Relaxed point defects in PtCs2Br6 (Fm-3m)

Each is one defect in a periodic cell, named by the atoms that it adds and removes. Nearby atoms may have rearranged, and its site needn't be the most stable one. Unless it was free, the lattice is the bulk crystal's, which may come from another functional.

One interstitial H atom (Br36Cs12HPt6, charge +1), relaxed in r2SCAN+rVV10:
55
Lattice="10.5885 -5.2942 5.2942 10.5885 5.2942 -5.2942 5.2942 10.5885 5.2942" pbc="T T T"
Br 10.692 5.197 -2.801
Cs 13.283 7.966 -2.591
Cs 13.151 2.575 -2.43
Br 7.749 5.259 -0.068
Br 10.604 8.109 -0.055
Br 8.031 -0.041 0.045
Br 5.239 2.794 -0.034
Br 13.377 5.297 0.044
Pt 15.871 5.283 0.049
Br 15.883 7.776 0.03
Br 13.089 10.623 -0.031
Br 15.945 13.271 -0.007
Pt 10.524 -0.019 0.061
Br 13.017 -0.007 0.066
Br 10.498 2.476 0.075
Br 15.878 2.787 0.068
Br 18.365 5.295 0.053
Br 5.259 5.308 2.433
Cs 7.87 7.881 2.423
Br 10.567 10.586 2.44
Br 15.859 5.298 2.539
Br 21.075 10.698 2.506
Br 10.538 -0.005 2.556
Cs 18.571 2.632 2.627
Cs 13.228 7.983 2.599
Br 15.863 -0.009 2.74
Cs 7.868 2.649 2.655
Cs 13.173 2.692 2.67
Br 21.198 5.312 2.747
Cs 18.484 7.961 2.673
Cs 13.216 13.196 2.654
Cs 7.981 -2.634 2.76
Br 5.277 -0.039 2.849
Br 10.473 5.394 2.816
Br 15.833 10.575 2.862
Br 13.35 0.002 5.244
Pt 15.842 -0.006 5.234
Br 15.838 2.488 5.206
Br 18.692 5.304 5.228
Pt 21.185 5.309 5.24
Br 21.192 7.805 5.241
Br 10.809 -2.935 5.304
Br 10.521 2.968 5.307
Br 7.953 5.359 5.305
Pt 10.434 5.417 5.307
Br 12.925 5.506 5.308
Br 10.384 7.988 5.302
Br 15.829 8.076 5.341
H 8.9 8.984 5.299
Br 7.987 10.428 5.295
Pt 5.412 10.456 5.296
Br 24.144 10.546 5.305
Cs 13.227 2.681 7.886
Cs 18.557 7.95 7.865
Br 15.981 5.211 8.097

One interstitial H atom (Br36Cs12HPt6, charge -1), loosely relaxed in r2SCAN+rVV10:
55
Lattice="10.5885 -5.2942 5.2942 10.5885 5.2942 -5.2942 5.2942 10.5885 5.2942" pbc="T T T"
Br 10.607 5.317 -2.844
Cs 7.944 2.715 -2.713
Cs 13.265 2.715 -2.716
Cs 13.243 7.918 -2.702
Pt 0.124 0.03 -0.028
Br 2.907 0.022 -0.019
Br 8.11 0.022 -0.023
Pt 10.607 0.021 -0.022
Br 13.102 0.02 -0.02
Br 17.785 0.018 -0.016
H 19.731 0.036 -0.034
Br 10.605 2.513 -0.029
Br 5.298 2.847 0.013
Br 15.91 2.867 -0.008
Br 7.793 5.324 0.024
Br 13.406 5.329 -0.003
Pt 15.897 5.347 0.005
Br 18.392 5.333 -0.001
Br 15.9 7.854 0.004
Br 10.593 8.053 -0.034
Br 13.087 10.566 -0.027
Br 15.9 13.435 -0.018
Br 10.591 10.578 2.45
Br 21.203 10.598 2.426
Br 10.604 0.015 2.471
Br 5.3 5.331 2.537
Br 15.899 5.332 2.505
Cs 18.556 2.606 2.585
Cs 7.942 2.668 2.628
Cs 13.267 2.657 2.628
Cs 13.236 7.96 2.626
Cs 18.562 7.959 2.637
Cs 7.953 -2.678 2.677
Cs 13.27 -2.67 2.672
Br 10.604 5.292 2.734
Cs 7.949 7.997 2.672
Br 5.313 0.039 2.813
Br 15.902 0.027 2.845
Br 21.194 5.278 2.757
Br 15.9 10.617 2.78
Pt 10.601 5.29 5.241
Br 18.69 5.274 5.247
Br 10.614 -2.785 5.265
Br 13.396 0.049 5.316
Pt 15.887 0.04 5.326
Br 15.899 2.54 5.311
Br 10.605 2.79 5.256
Br 8.11 5.298 5.258
Br 13.097 5.296 5.254
Pt 21.181 5.264 5.257
Br 21.194 7.745 5.268
Br 10.606 7.777 5.254
Br 15.899 8.117 5.28
Cs 13.258 2.711 7.984
Br 15.905 5.329 8.082

One interstitial H atom (Br36Cs12HPt6, atomic moments summing to 0.8 μB), loosely relaxed in r2SCAN+rVV10:
55
Lattice="10.5885 -5.2942 5.2942 10.5885 5.2942 -5.2942 5.2942 10.5885 5.2942" pbc="T T T"
Br 10.633 5.314 -2.841
Cs 7.95 2.659 -2.658
Cs 13.263 2.671 -2.671
Cs 13.261 7.963 -2.657
Pt 0.18 0.021 -0.02
Br 2.776 0.018 -0.016
Br 8.115 0.022 -0.021
Pt 10.608 0.02 -0.02
Br 13.101 0.018 -0.017
Br 18.018 0.018 -0.017
H 19.568 0.02 -0.016
Br 10.61 2.513 -0.021
Br 5.303 2.825 0.004
Br 15.875 2.852 -0.015
Br 7.792 5.311 -0.008
Br 13.404 5.342 -0.016
Pt 15.894 5.337 -0.01
Br 18.389 5.312 -0.01
Br 15.911 7.831 -0.011
Br 10.606 8.086 -0.021
Br 13.087 10.598 -0.015
Br 15.927 13.43 -0.018
Br 21.168 10.604 2.443
Br 10.606 0.02 2.474
Br 5.312 5.316 2.504
Br 15.891 5.328 2.484
Br 10.597 10.586 2.471
Cs 7.952 -2.622 2.622
Cs 13.261 -2.63 2.631
Cs 7.96 2.666 2.627
Cs 13.249 2.67 2.632
Cs 18.54 2.663 2.636
Cs 7.966 7.952 2.626
Cs 13.254 7.962 2.629
Cs 18.543 7.957 2.625
Br 5.314 0.038 2.792
Br 15.873 0.021 2.819
Br 10.617 5.305 2.758
Br 21.184 5.292 2.779
Br 15.904 10.61 2.781
Br 8.109 5.311 5.248
Br 10.636 -2.799 5.274
Br 13.395 0.022 5.304
Pt 15.886 0.022 5.304
Br 15.889 2.517 5.297
Br 10.597 2.81 5.261
Pt 10.6 5.305 5.252
Br 13.095 5.305 5.278
Br 18.689 5.285 5.273
Pt 21.18 5.286 5.273
Br 10.608 7.796 5.257
Br 21.167 7.771 5.274
Br 15.901 8.115 5.275
Cs 13.246 2.66 7.927
Br 15.93 5.314 8.095
